Relaxed structures from a DFT study of Co on Ge's site at the 90° Shockley partial in Ge (Fd-3m)

They can include metastable forms and reference structures, such as a clean host or a free molecule. Learned potentials proposed many of the starting structures, and made any amorphous part.

The defect in the dipole's cell (CoGe575, net moment 1.1 μB), relaxed in r2SCAN:
576
Lattice="19.6782 -19.7375 0.0104 21.9969 19.7375 -0.0297 0 0 16.0607" pbc="T T T"
Ge 20.508 -16.855 0.014
Ge 22.789 -16.018 0.012
Ge 15.72 -13.573 0.032
Ge 22.692 -13.558 0.009
Ge 18.039 -12.743 0.016
Ge 24.972 -12.692 0.006
Ge 11.004 -10.301 0.018
Ge 18.016 -10.273 0.012
Ge 24.945 -10.249 0.003
Ge 20.337 -9.452 0.007
Ge 20.371 -6.987 0.008
Ge 27.267 -6.99 -0.006
Ge 15.728 -6.161 0.002
Ge 22.695 -6.163 0.003
Ge 29.574 -6.188 0.016
Ge 8.614 -6.144 0.009
Ge 15.833 -3.69 0.003
Ge 22.803 -3.7 0.004
Ge 29.61 -3.742 0.026
Ge 3.832 -2.878 0.02
Ge 18.204 -2.88 0.001
Ge 25.134 -2.875 -0.006
Ge 18.521 -0.425 0.009
Ge 1.13 0.413 0.031
Ge 20.855 0.417 -0.012
Ge 7.673 2.919 -0.006
Ge 21.153 2.871 0
Ge 14.358 3.02 0.016
Ge 23.499 3.7 -0.002
Ge 37.819 3.691 -0.008
Ge 16.661 3.765 0.003
Ge 30.665 6.073 0.018
Ge 16.723 6.203 0.006
Ge 23.613 6.163 -0.002
Ge 33.013 6.933 0.037
Ge 19.029 7.006 -0.002
Ge 25.956 6.971 0.002
Ge 25.987 9.442 -0.003
Ge 12.158 9.46 -0.014
Ge 19.05 9.456 0.001
Ge 14.459 10.256 0.022
Ge 21.355 10.279 -0.008
Ge 28.32 10.258 0.01
Ge 21.319 12.738 -0.01
Ge 28.292 12.737 -0.005
Ge 16.722 13.505 -0.017
Ge 23.624 13.562 -0.011
Ge 23.526 16.024 -0.013
Ge 18.9 16.824 -0.014
Ge 3.495 -0.414 0.081
Ge 7.95 0.45 0.071
Ge 30.624 3.566 0.098
Ge 14.432 12.69 0.055
Ge 31.917 -2.968 0.153
Ge 35.521 2.819 0.165
Ge 13.925 0.642 0.274
Ge 32.473 -0.625 0.701
Ge 11.604 0.649 1.304
Ge 34.804 -0.634 1.721
Ge 11.042 3.002 1.841
Ge 12.197 -6.085 1.944
Ge 12.233 -3.58 1.875
Ge 24.338 0.406 1.937
Ge 8.716 7.069 1.938
Ge 17.055 -16.848 2.019
Ge 19.348 -16.016 2.023
Ge 19.23 -13.557 2.018
Ge 26.123 -13.524 1.998
Ge 14.448 -12.805 2.018
Ge 21.533 -12.733 2.014
Ge 14.501 -10.308 2.01
Ge 21.499 -10.273 2.011
Ge 28.375 -10.245 1.982
Ge 16.833 -9.464 2.019
Ge 30.69 -9.491 2.002
Ge 9.84 -9.435 2.026
Ge 23.802 -9.439 2.012
Ge 30.682 -7.072 2.008
Ge 16.874 -6.983 2.022
Ge 23.83 -6.987 2.01
Ge 9.843 -6.928 2.013
Ge 19.217 -6.169 2.016
Ge 26.14 -6.169 2.002
Ge 5.035 -3.689 2.034
Ge 19.327 -3.7 2.021
Ge 26.232 -3.716 2.004
Ge 35.221 -3.02 2.006
Ge 21.674 -2.874 2.009
Ge 28.541 -2.912 2.04
Ge 7.357 -2.827 2.043
Ge 14.677 -2.817 1.988
Ge 28.806 -0.456 1.961
Ge 21.967 -0.418 1.99
Ge 17.491 0.423 2.039
Ge 39.375 0.42 1.986
Ge 4.266 2.888 2.014
Ge 17.719 2.881 2.015
Ge 24.657 2.861 1.993
Co 34.156 3.515 1.989
Ge 27.049 3.642 1.988
Ge 20.04 3.704 2.01
Ge 6.511 3.77 1.98
Ge 13.272 3.898 1.997
Ge 34.152 5.905 2
Ge 27.134 6.125 1.996
Ge 20.149 6.163 2.007
Ge 13.299 6.305 2.01
Ge 29.499 6.914 2.037
Ge 15.61 7.035 2.014
Ge 22.469 6.992 2.004
Ge 29.511 9.42 2.014
Ge 15.612 9.464 2.025
Ge 22.504 9.456 2.004
Ge 17.906 10.28 2.008
Ge 24.826 10.277 2.002
Ge 17.866 12.725 2.006
Ge 24.799 12.745 2
Ge 20.157 13.549 2
Ge 27.119 13.578 2.003
Ge 20.056 16 1.992
Ge 22.335 16.845 1.992
Ge 22.019 19.308 2.002
Ge 32.97 -6.276 2.1
Ge 15.177 -0.385 2.085
Ge 4.67 0.434 2.088
Ge 31.851 2.767 2.124
Ge 32.952 -3.852 2.158
Ge 7.084 -0.356 2.196
Ge 31.071 0.402 2.41
Ge 11.741 -0.357 3.607
Ge 35.775 0.37 3.812
Ge 35.477 2.845 3.824
Ge 11.13 -2.766 3.91
Ge 38.174 -0.444 3.931
Ge 27.658 0.383 3.935
Ge 9.888 3.855 3.863
Ge 9.872 6.279 3.922
Ge 20.516 -16.85 4.031
Ge 22.795 -16.01 4.032
Ge 15.715 -13.588 4
Ge 22.687 -13.557 4.023
Ge 18.035 -12.755 4.02
Ge 24.976 -12.727 4.016
Ge 11.001 -10.306 4.028
Ge 18.016 -10.286 4.018
Ge 24.936 -10.282 4.014
Ge 20.337 -9.462 4.018
Ge 27.23 -9.463 3.997
Ge 13.33 -9.433 4.004
Ge 20.373 -6.998 4.018
Ge 27.232 -7.035 4.008
Ge 13.35 -6.928 3.986
Ge 29.543 -6.302 4.012
Ge 22.692 -6.166 4.016
Ge 8.684 -6.057 4.031
Ge 15.711 -6.132 4.026
Ge 29.569 -3.896 4.023
Ge 36.333 -3.772 4.039
Ge 22.8 -3.708 4.013
Ge 15.788 -3.649 4.035
Ge 8.67 -3.535 4.024
Ge 3.803 -2.888 4.032
Ge 18.181 -2.864 4.029
Ge 25.12 -2.884 4.007
Ge 3.477 -0.423 4.037
Ge 25.348 -0.426 3.985
Ge 1.151 0.423 4.012
Ge 20.872 0.415 4.033
Ge 28.159 2.815 4.036
Ge 14.294 2.909 3.982
Ge 21.165 2.872 4.015
Ge 7.621 3.018 4.015
Ge 16.606 3.711 4.018
Ge 23.514 3.697 4.002
Ge 37.801 3.674 3.984
Ge 16.7 6.167 4.02
Ge 23.626 6.166 4.006
Ge 33.009 6.926 3.968
Ge 19.011 6.983 4.013
Ge 25.971 6.977 4
Ge 12.16 7.073 4.015
Ge 19.039 9.436 4.012
Ge 12.152 9.493 4.021
Ge 26.006 9.458 4.004
Ge 14.466 10.247 4.041
Ge 21.344 10.267 4.012
Ge 28.345 10.292 4.011
Ge 21.309 12.726 4.009
Ge 28.34 12.789 4.005
Ge 16.721 13.523 4.025
Ge 23.613 13.551 4.006
Ge 23.505 16.01 4
Ge 18.904 16.842 3.995
Ge 18.501 -0.409 4.087
Ge 14.034 0.446 4.064
Ge 30.601 3.553 4.095
Ge 30.657 6.065 4.074
Ge 14.448 12.67 4.073
Ge 31.798 -2.996 4.179
Ge 8.049 0.629 4.299
Ge 31.233 -0.64 4.697
Ge 10.359 0.64 5.341
Ge 28.917 -0.641 5.744
Ge 34.892 -0.433 5.938
Ge 39.351 0.406 5.937
Ge 10.923 2.982 5.871
Ge 34.31 3.666 5.945
Ge 17.019 -16.866 6.026
Ge 19.322 -16.029 6.034
Ge 19.217 -13.567 6.031
Ge 26.121 -13.508 6.039
Ge 14.545 -12.752 6.015
Ge 21.523 -12.744 6.032
Ge 14.521 -10.271 6.009
Ge 21.488 -10.284 6.029
Ge 28.384 -10.254 6
Ge 16.853 -9.452 6.023
Ge 23.792 -9.458 6.022
Ge 30.685 -9.457 6.037
Ge 9.838 -9.444 6.036
Ge 16.887 -6.981 6.022
Ge 23.814 -7.008 6.024
Ge 30.679 -7.035 6.043
Ge 9.843 -6.939 6.036
Ge 19.228 -6.169 6.024
Ge 26.119 -6.203 6.016
Ge 12.191 -6.093 6.009
Ge 26.181 -3.766 6.019
Ge 5.018 -3.711 6.029
Ge 19.34 -3.706 6.024
Ge 12.221 -3.59 5.985
Ge 28.483 -3.018 6.005
Ge 21.687 -2.875 6.022
Ge 35.17 -2.908 6.02
Ge 7.32 -2.823 6.021
Ge 21.984 -0.421 6.035
Ge 24.317 0.421 6.014
Ge 4.271 2.901 6.03
Ge 17.705 2.874 6.029
Ge 24.633 2.875 6.023
Ge 13.233 3.744 5.998
Ge 20.037 3.696 6.019
Ge 27.004 3.684 6.018
Ge 6.522 3.794 6.044
Ge 34.216 6.142 5.989
Ge 13.267 6.191 6.007
Ge 20.146 6.16 6.02
Ge 27.114 6.154 6.02
Ge 8.732 7.05 5.957
Ge 15.575 6.991 6.029
Ge 22.471 6.981 6.015
Ge 29.471 6.956 6.041
Ge 15.595 9.432 6.045
Ge 22.503 9.446 6.017
Ge 29.5 9.446 6.028
Ge 17.898 10.247 6.021
Ge 24.826 10.263 6.014
Ge 17.87 12.691 6.017
Ge 24.793 12.732 6.011
Ge 20.151 13.554 6.014
Ge 27.111 13.56 6.012
Ge 20.058 16.014 6.008
Ge 22.341 16.85 6.008
Ge 22.037 19.319 5.982
Ge 32.98 -6.26 6.086
Ge 32.953 -3.836 6.138
Ge 14.632 -2.816 6.068
Ge 6.804 -0.384 6.13
Ge 4.502 0.432 6.069
Ge 17.319 0.428 6.096
Ge 31.98 2.812 6.105
Ge 14.894 -0.347 6.203
Ge 32.607 0.398 6.418
Ge 10.228 -0.39 7.62
Ge 27.95 0.345 7.848
Ge 10.853 -2.803 7.917
Ge 36.038 0.386 7.918
Ge 9.891 3.843 7.912
Ge 20.502 -16.854 8.046
Ge 22.786 -16.017 8.045
Ge 15.726 -13.564 8.035
Ge 22.691 -13.557 8.039
Ge 18.046 -12.74 8.042
Ge 24.972 -12.692 8.037
Ge 11.007 -10.303 8.044
Ge 18.016 -10.271 8.038
Ge 24.945 -10.248 8.033
Ge 13.343 -9.461 8.022
Ge 20.338 -9.452 8.037
Ge 27.248 -9.43 8.008
Ge 13.375 -6.971 8
Ge 20.372 -6.987 8.038
Ge 27.268 -6.989 8.024
Ge 15.729 -6.162 8.032
Ge 22.696 -6.163 8.033
Ge 29.576 -6.187 8.046
Ge 8.614 -6.145 8.041
Ge 36.318 -3.788 8.005
Ge 8.53 -3.668 8.03
Ge 15.832 -3.691 8.033
Ge 22.805 -3.7 8.034
Ge 18.204 -2.88 8.032
Ge 25.137 -2.875 8.024
Ge 18.521 -0.426 8.04
Ge 25.523 -0.43 7.957
Ge 38.341 -0.434 7.982
Ge 20.854 0.416 8.02
Ge 28.212 2.815 7.982
Ge 35.519 2.823 7.998
Ge 7.674 2.919 8.025
Ge 21.152 2.87 8.032
Ge 14.358 3.02 8.046
Ge 23.498 3.701 8.03
Ge 37.822 3.706 8.015
Ge 16.661 3.765 8.033
Ge 30.649 6.087 8.039
Ge 16.723 6.203 8.037
Ge 23.613 6.163 8.029
Ge 9.864 6.266 7.966
Ge 32.999 6.926 8.012
Ge 12.164 7.04 8.009
Ge 19.029 7.006 8.029
Ge 25.956 6.972 8.03
Ge 25.986 9.442 8.028
Ge 12.158 9.462 8.016
Ge 19.05 9.456 8.032
Ge 21.354 10.28 8.024
Ge 28.32 10.257 8.038
Ge 21.318 12.739 8.022
Ge 28.293 12.736 8.026
Ge 16.72 13.512 8.013
Ge 23.623 13.563 8.02
Ge 23.524 16.025 8.017
Ge 18.894 16.835 8.013
Ge 29.61 -3.741 8.053
Ge 3.831 -2.877 8.051
Ge 3.494 -0.413 8.113
Ge 1.129 0.415 8.062
Ge 7.951 0.45 8.102
Ge 30.628 3.585 8.058
Ge 14.459 10.258 8.052
Ge 14.432 12.692 8.085
Ge 31.921 -2.977 8.18
Ge 13.925 0.642 8.305
Ge 32.482 -0.632 8.702
Ge 11.604 0.65 9.335
Ge 34.792 -0.621 9.754
Ge 12.233 -3.581 9.906
Ge 11.043 3.002 9.872
Ge 19.227 -13.557 10.048
Ge 26.123 -13.523 10.029
Ge 14.502 -12.802 10.049
Ge 21.532 -12.733 10.045
Ge 14.497 -10.303 10.041
Ge 21.499 -10.273 10.041
Ge 28.376 -10.245 10.012
Ge 16.836 -9.468 10.049
Ge 30.691 -9.489 10.032
Ge 23.802 -9.438 10.042
Ge 30.683 -7.07 10.038
Ge 23.833 -6.985 10.041
Ge 9.845 -6.932 10.043
Ge 19.216 -6.172 10.047
Ge 26.143 -6.166 10.033
Ge 12.198 -6.087 9.974
Ge 26.237 -3.712 10.035
Ge 35.221 -3.012 10.038
Ge 21.675 -2.875 10.039
Ge 14.677 -2.818 10.018
Ge 21.969 -0.419 10.02
Ge 28.809 -0.445 9.989
Ge 24.341 0.406 9.967
Ge 39.364 0.418 10.016
Ge 4.266 2.888 10.044
Ge 17.718 2.881 10.046
Ge 24.661 2.861 10.024
Ge 34.168 3.528 10.031
Ge 27.058 3.644 10.019
Ge 20.039 3.704 10.04
Ge 6.511 3.771 10.01
Ge 13.273 3.899 10.028
Ge 34.156 6.049 10.025
Ge 27.132 6.126 10.027
Ge 20.149 6.163 10.037
Ge 13.299 6.305 10.041
Ge 15.609 7.036 10.044
Ge 22.469 6.992 10.035
Ge 8.716 7.07 9.968
Ge 29.509 9.423 10.045
Ge 22.503 9.456 10.034
Ge 17.905 10.282 10.038
Ge 24.825 10.278 10.033
Ge 17.865 12.729 10.036
Ge 24.798 12.746 10.031
Ge 20.154 13.555 10.03
Ge 27.119 13.578 10.033
Ge 20.05 16.008 10.021
Ge 22.331 16.847 10.022
Ge 22.015 19.311 10.032
Ge 17.034 -16.856 10.051
Ge 19.333 -16.016 10.054
Ge 9.842 -9.445 10.057
Ge 16.872 -6.986 10.052
Ge 32.971 -6.273 10.131
Ge 5.035 -3.689 10.064
Ge 19.326 -3.702 10.051
Ge 28.55 -2.907 10.071
Ge 7.357 -2.826 10.073
Ge 15.177 -0.386 10.116
Ge 4.67 0.435 10.119
Ge 17.49 0.422 10.069
Ge 31.707 2.768 10.144
Ge 29.495 6.918 10.068
Ge 15.612 9.465 10.056
Ge 32.953 -3.848 10.191
Ge 7.084 -0.355 10.227
Ge 31.104 0.356 10.447
Ge 11.741 -0.357 11.637
Ge 11.13 -2.766 11.94
Ge 35.76 0.356 11.865
Ge 9.889 3.856 11.893
Ge 24.976 -12.726 12.047
Ge 24.937 -10.281 12.045
Ge 20.338 -9.462 12.049
Ge 27.231 -9.463 12.028
Ge 13.333 -9.436 12.043
Ge 20.374 -6.998 12.049
Ge 27.234 -7.034 12.039
Ge 13.349 -6.93 12.017
Ge 29.544 -6.301 12.043
Ge 22.693 -6.166 12.046
Ge 22.801 -3.707 12.043
Ge 25.123 -2.882 12.038
Ge 25.352 -0.425 12.015
Ge 38.173 -0.437 11.969
Ge 1.148 0.423 12.042
Ge 27.667 0.384 11.97
Ge 35.48 2.824 12.041
Ge 14.293 2.909 12.012
Ge 21.165 2.871 12.043
Ge 7.622 3.018 12.044
Ge 16.605 3.711 12.048
Ge 23.514 3.697 12.031
Ge 37.805 3.682 12.029
Ge 23.626 6.166 12.036
Ge 9.872 6.28 11.952
Ge 19.01 6.983 12.042
Ge 25.972 6.977 12.033
Ge 12.16 7.074 12.045
Ge 19.039 9.436 12.04
Ge 26.006 9.458 12.034
Ge 21.343 10.268 12.041
Ge 28.345 10.291 12.045
Ge 21.308 12.728 12.038
Ge 28.34 12.789 12.035
Ge 23.612 13.552 12.035
Ge 23.504 16.011 12.029
Ge 18.901 16.847 12.029
Ge 20.512 -16.85 12.059
Ge 22.792 -16.009 12.06
Ge 15.719 -13.584 12.059
Ge 22.687 -13.557 12.053
Ge 18.041 -12.754 12.055
Ge 11.006 -10.312 12.063
Ge 18.016 -10.285 12.053
Ge 8.684 -6.058 12.06
Ge 15.711 -6.134 12.057
Ge 29.571 -3.894 12.057
Ge 36.33 -3.766 12.074
Ge 15.787 -3.651 12.065
Ge 8.67 -3.535 12.053
Ge 3.802 -2.888 12.061
Ge 18.181 -2.865 12.059
Ge 3.475 -0.423 12.067
Ge 18.5 -0.41 12.117
Ge 14.034 0.446 12.094
Ge 20.872 0.415 12.063
Ge 28.168 2.816 12.069
Ge 30.644 6.078 12.114
Ge 16.7 6.166 12.05
Ge 33 6.912 12.055
Ge 12.152 9.494 12.051
Ge 14.466 10.248 12.071
Ge 14.447 12.672 12.105
Ge 16.719 13.526 12.055
Ge 31.801 -2.996 12.215
Ge 30.617 3.575 12.192
Ge 8.049 0.63 12.33
Ge 31.244 -0.641 12.757
Ge 10.359 0.64 13.371
Ge 28.918 -0.638 13.785
Ge 10.922 2.982 13.901
Ge 14.521 -10.271 14.05
Ge 28.384 -10.255 14.031
Ge 26.12 -6.202 14.047
Ge 12.191 -6.094 14.04
Ge 12.22 -3.59 14.015
Ge 28.485 -3.017 14.039
Ge 7.319 -2.822 14.049
Ge 34.894 -0.442 13.996
Ge 24.318 0.422 14.044
Ge 39.35 0.405 13.977
Ge 13.232 3.744 14.028
Ge 20.037 3.697 14.048
Ge 13.267 6.19 14.037
Ge 20.145 6.16 14.049
Ge 8.731 7.049 13.987
Ge 22.471 6.981 14.045
Ge 22.503 9.446 14.045
Ge 17.898 10.246 14.049
Ge 24.825 10.263 14.044
Ge 17.87 12.69 14.046
Ge 24.793 12.732 14.04
Ge 20.151 13.553 14.043
Ge 27.111 13.56 14.041
Ge 20.059 16.012 14.039
Ge 22.342 16.849 14.039
Ge 22.037 19.317 14.013
Ge 17.023 -16.867 14.066
Ge 19.324 -16.03 14.066
Ge 19.217 -13.568 14.068
Ge 26.121 -13.508 14.069
Ge 14.545 -12.752 14.071
Ge 21.523 -12.744 14.063
Ge 21.488 -10.284 14.061
Ge 16.853 -9.452 14.058
Ge 23.792 -9.457 14.052
Ge 30.684 -9.458 14.067
Ge 9.839 -9.446 14.071
Ge 16.887 -6.98 14.054
Ge 23.814 -7.008 14.055
Ge 30.679 -7.036 14.075
Ge 9.843 -6.94 14.064
Ge 32.979 -6.26 14.118
Ge 19.228 -6.169 14.055
Ge 26.182 -3.765 14.051
Ge 5.018 -3.711 14.058
Ge 19.341 -3.706 14.054
Ge 21.687 -2.874 14.052
Ge 35.17 -2.913 14.062
Ge 14.631 -2.817 14.098
Ge 21.985 -0.421 14.063
Ge 4.501 0.432 14.098
Ge 17.319 0.428 14.126
Ge 4.271 2.901 14.057
Ge 17.705 2.874 14.058
Ge 24.634 2.875 14.05
Ge 27.007 3.683 14.053
Ge 34.321 3.661 14.14
Ge 6.521 3.794 14.072
Ge 34.219 6.138 14.075
Ge 27.115 6.153 14.052
Ge 15.575 6.99 14.058
Ge 29.472 6.955 14.094
Ge 15.595 9.432 14.075
Ge 29.501 9.446 14.061
Ge 32.952 -3.837 14.177
Ge 6.803 -0.384 14.158
Ge 14.893 -0.348 14.233
Ge 31.985 2.816 14.202
Ge 32.615 0.399 14.479
Ge 10.228 -0.39 15.65
Ge 10.853 -2.803 15.947
Ge 27.943 0.348 15.888
Ge 9.89 3.843 15.941
Ge 27.247 -9.431 16.038
Ge 13.376 -6.97 16.031
Ge 36.323 -3.798 16.04
Ge 25.521 -0.431 15.988
Ge 38.344 -0.448 16.021
Ge 36.059 0.398 15.96
Ge 28.211 2.816 16.017
Ge 9.864 6.265 15.996
Ge 12.164 7.038 16.039
Ge 13.34 -9.458 16.06
Ge 8.529 -3.668 16.058
